Relaxed structures: In0.8125Ga0.1875As/AlAs0.125Sb0.875 on In0.75Al0.25As(001)

Each layer is strained to the substrate's lattice, and an alloy is one quasirandom cell.

A superlattice of the two layers (Al24As28Ga5In19Sb20), relaxed in r2SCAN:
96
Lattice="8.4584 0 0 0 8.4584 0 0 0 36.7158" pbc="T T T"
Ga 4.222 4.178 0.64
In 4.25 0.065 0.681
In 0.003 4.242 0.722
In 8.424 8.441 0.833
As 2.234 4.204 2.114
As 6.226 4.299 2.16
As 2.159 0.014 2.256
As 6.282 8.367 2.35
In 6.3 2.158 3.735
In 2.174 6.297 3.71
Ga 6.272 6.284 3.706
In 2.163 2.154 3.751
As 8.357 6.317 5.086
As -0.001 2.121 5.218
As 4.236 2.214 5.35
As 4.322 6.236 5.253
Ga 4.252 4.245 6.741
In 8.445 4.254 6.719
In 4.248 8.433 6.743
In 8.438 8.419 6.716
As 2.215 4.245 8.157
As 6.251 4.231 8.184
As 2.12 8.447 8.278
As 6.339 8.455 8.305
In 2.161 2.161 9.794
In 6.309 2.157 9.795
In 2.161 6.302 9.792
In 6.304 6.301 9.793
As 8.451 2.14 11.302
As 0 6.315 11.273
As 4.251 2.222 11.439
As 4.237 6.241 11.41
In 8.434 8.439 12.807
In 8.428 4.246 12.868
Ga 4.26 4.254 12.887
In 4.249 8.442 12.862
As 2.208 4.237 14.266
As 2.096 8.455 14.335
As 6.256 4.325 14.405
As 6.358 8.355 14.428
In 2.132 2.136 15.829
In 6.329 2.102 15.871
In 2.115 6.326 15.851
Ga 6.335 6.354 15.888
As 4.303 6.37 17.345
As 0.022 2.109 17.399
As 4.21 2.091 17.427
As 8.379 6.344 17.361
Al 0.078 0.009 18.75
Al 4.244 4.248 18.657
Al 8.442 4.219 18.691
Al 4.155 8.443 18.749
As 2.128 0.009 20.204
Sb 2.131 4.234 20.227
Sb 6.335 0.022 20.253
Sb 6.324 4.2 20.266
Al 2.207 2.017 21.73
Al 2.12 6.459 21.67
Al 6.343 6.346 21.78
Al 6.233 2.104 21.874
Sb 0.026 2.098 23.284
As 4.186 2.093 23.284
Sb 0.031 6.361 23.299
Sb 4.201 6.358 23.302
Al 4.22 0.104 24.783
Al 4.206 4.119 24.763
Al 0.003 0.006 24.881
Al 0.018 4.223 24.857
Sb 2.138 0.014 26.414
Sb 6.316 0.017 26.405
Sb 2.136 4.213 26.417
Sb 6.321 4.213 26.408
Al 2.113 2.111 28.001
Al 6.346 2.098 28.019
Al 2.128 6.346 27.984
Al 6.329 6.362 28.001
Sb 0.016 2.082 29.593
Sb 4.215 2.093 29.581
Sb 0.016 6.378 29.601
Sb 4.213 6.372 29.591
Al 0.007 4.212 31.135
Al 4.223 4.228 31.116
Al 4.126 0.01 31.212
Al 0.109 0.023 31.265
As 2.155 0.047 32.729
Sb 6.312 0.032 32.715
Sb 2.128 4.204 32.71
Sb 6.331 4.196 32.692
Al 2.14 6.449 34.128
Al 6.334 6.335 34.222
Al 2.233 2.036 34.282
Al 6.209 2.124 34.343
Sb 8.454 2.072 35.735
Sb 0.032 6.386 35.699
As 4.217 2.189 35.812
Sb 4.21 6.28 35.761
